Relaxed structures: Hf5RhSb2

Films of Hf5RhSb2 with (101) faces were cut to different thicknesses. Each has the bulk's composition, and bare surfaces. Indices refer to the conventional cell of the ordered crystal (I4/mcm). The in-plane lattice was held at the bulk's, and all atoms relaxed.

Hf5RhSb2 (I4/mcm), relaxed in PBEsol:
{"group": "I4/mcm", "cell": {"a": 10.883, "c": 5.474}, "sites": [["Hf", "4b", 0, 0.5, 0.25], ["Hf", "16k", 0.074, 0.2092, 0], ["Rh", "4a", 0, 0, 0.25], ["Sb", "8h", 0.1638, 0.3362, 0.5]]}

The (101) surface of Hf5RhSb2 (I4/mcm), 4.9 Å film, relaxed in r2SCAN:
16
Lattice="8.217 -0.0092 0 -0.9319 8.164 0 0 0 17.1664" pbc="T T F"
Sb 3.627 6.604 6.801
Sb 6.613 3.794 6.886
Hf 0.833 5.685 7.261
Hf 0.914 2.459 7.419
Hf 6.21 0.836 7.516
Hf 3.685 3.648 7.509
Rh -0.449 8.096 7.541
Hf 3.118 0.474 8.473
Hf 6.015 6.03 8.693
Rh 0.432 6.582 9.626
Hf 5.447 2.856 9.657
Hf 0.001 4.054 9.747
Hf 2.923 5.669 9.651
Hf 0.083 0.829 9.905
Sb 2.519 2.71 10.28
Sb 4.574 8.065 10.365

The (101) surface of Hf5RhSb2 (I4/mcm), 4.9 Å film, relaxed in PBEsol:
16
Lattice="8.1677 0.0002 0 -0.9171 8.1161 0 0 0 17.1664" pbc="T T F"
Sb 3.627 6.551 6.825
Sb 6.58 3.798 6.912
Hf 0.842 5.643 7.279
Hf 0.909 2.446 7.436
Hf 6.158 0.857 7.522
Hf 3.667 3.617 7.528
Rh -0.432 8.036 7.532
Hf 3.087 0.443 8.476
Hf 5.998 6.035 8.691
Hf 5.418 2.86 9.638
Hf 2.927 5.621 9.645
Rh 0.432 6.557 9.634
Hf 0.009 4.032 9.73
Hf 0.076 0.835 9.887
Sb 2.505 2.679 10.255
Sb 4.541 8.043 10.341

The (101) surface of Hf5RhSb2 (I4/mcm), 7.3 Å film, relaxed in r2SCAN:
24
Lattice="8.217 -0.0092 0 -0.9319 8.164 0 0 0 19.6116" pbc="T T F"
Hf 1.096 2.118 6.665
Sb 3.675 6.404 6.881
Hf 3.828 3.516 7.196
Hf 6.199 0.682 7.341
Rh -0.492 7.984 7.482
Sb 6.919 3.51 7.631
Hf 0.967 5.503 7.557
Hf 3.119 0.502 8.187
Hf 6.166 6.061 8.795
Sb 2.14 3.035 9.411
Hf -0.014 1.149 9.71
Hf 5.015 2.825 9.806
Rh 0.352 6.812 9.806
Hf 2.982 5.803 9.902
Sb 4.615 8.156 10.201
Hf -0.116 4.341 10.817
Hf 2.919 0.68 11.425
Sb 5.482 4.794 11.981
Rh 1.611 6.105 12.13
Hf 7.199 7.267 12.054
Hf 2.753 3.761 12.271
Hf 5.835 1.723 12.416
Sb 0.505 1.905 12.731
Hf 3.821 7.016 12.946

The (101) surface of Hf5RhSb2 (I4/mcm), 7.3 Å film, relaxed in PBEsol:
24
Lattice="8.1677 0.0002 0 -0.9171 8.1161 0 0 0 19.6116" pbc="T T F"
Hf 1.119 2.082 6.718
Sb 3.703 6.304 6.949
Hf 3.884 3.404 7.2
Hf 6.171 0.657 7.367
Rh -0.455 7.885 7.478
Hf 0.999 5.46 7.602
Sb 6.935 3.474 7.72
Hf 3.138 0.47 8.221
Hf 6.137 6.021 8.829
Sb 2.148 3.042 9.388
Hf 0.009 1.151 9.671
Hf 4.992 2.819 9.806
Rh 0.372 6.79 9.806
Hf 2.977 5.796 9.941
Sb 5.533 0.017 10.223
Hf -0.122 4.316 10.782
Hf 2.866 0.712 11.391
Sb 5.425 4.823 11.892
Hf 7.148 7.264 12.01
Rh 1.553 6.091 12.134
Hf 2.711 3.747 12.245
Hf 5.698 1.784 12.412
Sb 0.432 1.929 12.663
Hf 3.778 7.004 12.893

The (101) surface of Hf5RhSb2 (I4/mcm), 9.8 Å film, relaxed in r2SCAN:
32
Lattice="8.217 -0.0092 0 -0.9319 8.164 0 0 0 22.0569" pbc="T T F"
Hf 1.095 2.195 6.628
Sb 3.745 6.456 6.925
Hf 3.779 3.553 7.164
Hf 6.213 0.749 7.375
Hf 1.005 5.512 7.548
Rh -0.459 8.049 7.461
Sb 6.92 3.613 7.576
Hf 3.081 0.512 8.15
Hf 6.215 6.146 8.883
Sb 2.161 3.009 9.418
Hf -0.035 1.133 9.705
Hf 5.033 2.808 9.686
Rh 0.485 6.795 9.749
Hf 3.01 5.772 9.896
Sb 5.545 0.014 10.348
Hf -0.085 4.311 10.697
Hf 2.848 0.552 11.36
Sb 5.434 4.84 11.709
Hf 7.038 7.246 12.161
Rh 1.346 6.232 12.308
Hf 5.947 2.046 12.37
Hf 2.798 3.73 12.351
Sb 0.602 1.854 12.639
Hf 3.833 6.872 13.174
Hf -0.319 4.351 13.907
Sb 4.06 1.241 14.481
Hf 0.826 7.515 14.509
Rh 2.29 4.978 14.596
Hf 4.767 4.105 14.682
Hf 7.201 1.301 14.892
Sb 6.303 6.562 15.132
Hf 1.668 2.668 15.429

The (101) surface of Hf5RhSb2 (I4/mcm), 9.8 Å film, relaxed in PBEsol:
32
Lattice="8.1677 0.0002 0 -0.9171 8.1161 0 0 0 22.0569" pbc="T T F"
Hf 1.128 2.143 6.696
Sb 3.756 6.351 7.001
Hf 3.826 3.45 7.194
Hf 6.201 0.704 7.409
Rh -0.407 7.95 7.481
Hf 1.027 5.451 7.615
Sb 6.93 3.556 7.661
Hf 3.11 0.478 8.208
Hf 6.185 6.085 8.917
Sb 2.173 2.998 9.427
Hf -0.007 1.125 9.708
Hf 5.024 2.791 9.708
Rh 0.478 6.768 9.776
Hf 3.005 5.743 9.945
Sb 5.524 0.015 10.35
Hf -0.083 4.272 10.702
Hf 2.835 0.567 11.354
Sb 5.395 4.824 11.707
Hf 6.998 7.211 12.112
Hf 5.896 2.048 12.349
Hf 2.758 3.714 12.349
Rh 1.357 6.187 12.281
Sb 0.579 1.841 12.63
Hf 3.817 6.869 13.14
Hf -0.358 4.361 13.849
Sb 3.989 1.283 14.396
Hf 0.808 7.503 14.442
Hf 4.719 4.134 14.648
Rh 2.242 5.005 14.576
Hf 7.093 1.389 14.863
Sb 6.246 6.604 15.056
Hf 1.624 2.695 15.361

The (101) surface of Hf5RhSb2 (I4/mcm), 12.2 Å film, relaxed in r2SCAN:
40
Lattice="8.217 -0.0092 0 -0.9319 8.164 0 0 0 24.5021" pbc="T T F"
Hf 1.088 2.168 6.651
Sb 3.712 6.421 6.902
Hf 3.757 3.519 7.153
Hf 6.201 0.726 7.345
Sb 6.906 3.605 7.496
Hf 0.968 5.541 7.497
Rh -0.478 8.013 7.463
Hf 3.089 0.484 8.137
Hf 6.172 6.112 8.827
Sb 2.177 2.956 9.463
Hf 5.061 2.823 9.639
Hf -0.057 1.122 9.697
Rh 0.449 6.787 9.751
Hf 2.959 5.769 9.915
Sb 5.505 0.005 10.293
Hf -0.102 4.32 10.655
Hf 2.792 0.517 11.391
Sb 5.434 4.833 11.7
Hf 7.058 7.251 12.109
Hf 5.986 2.052 12.251
Rh 1.387 6.112 12.251
Hf 2.814 3.711 12.393
Sb 0.593 1.826 12.803
Hf 3.887 6.87 13.111
Hf -0.226 4.431 13.847
Sb 4.005 1.345 14.209
Hf 0.87 7.635 14.588
Hf 4.808 4.108 14.805
Rh 2.163 5.256 14.751
Hf 6.856 1.22 14.863
Sb 6.38 6.533 15.039
Hf 1.782 2.702 15.675
Hf 3.821 7.161 16.365
Sb 7.425 3.141 17.006
Rh 3.486 4.473 17.039
Hf 0.867 5.631 17.005
Hf 4.643 2.118 17.157
Hf 7.693 0.002 17.349
Sb 2.365 0.293 17.6
Hf 5.719 5.362 17.851

The (101) surface of Hf5RhSb2 (I4/mcm), 12.2 Å film, relaxed in PBEsol:
40
Lattice="8.1677 0.0002 0 -0.9171 8.1161 0 0 0 24.5021" pbc="T T F"
Hf 1.128 2.113 6.733
Sb 3.734 6.313 7.002
Hf 3.817 3.412 7.194
Hf 6.184 0.684 7.396
Rh -0.436 7.913 7.497
Sb 6.921 3.545 7.607
Hf 1.01 5.457 7.601
Hf 3.116 0.445 8.214
Hf 6.165 6.059 8.882
Sb 2.192 2.949 9.476
Hf -0.021 1.11 9.711
Hf 5.046 2.799 9.684
Rh 0.458 6.758 9.792
Hf 2.975 5.739 9.981
Sb 5.5 0.003 10.314
Hf -0.082 4.276 10.684
Hf 2.792 0.532 11.401
Sb 5.419 4.814 11.715
Hf 7.02 7.228 12.106
Hf 5.95 2.046 12.251
Rh 1.38 6.072 12.251
Hf 2.812 3.69 12.396
Sb 0.593 1.828 12.787
Hf 3.884 6.854 13.101
Hf -0.24 4.418 13.818
Sb 3.971 1.368 14.188
Hf 0.87 7.62 14.521
Rh 2.165 5.233 14.71
Hf 6.801 1.231 14.818
Hf 4.774 4.123 14.791
Sb 6.353 6.528 15.026
Hf 1.747 2.709 15.62
Hf 3.761 7.166 16.288
Sb 7.331 3.178 16.895
Hf 0.81 5.635 16.901
Rh 3.413 4.475 17.005
Hf 4.571 2.124 17.106
Hf 7.548 0.079 17.308
Sb 2.272 0.322 17.501
Hf 5.642 5.377 17.769
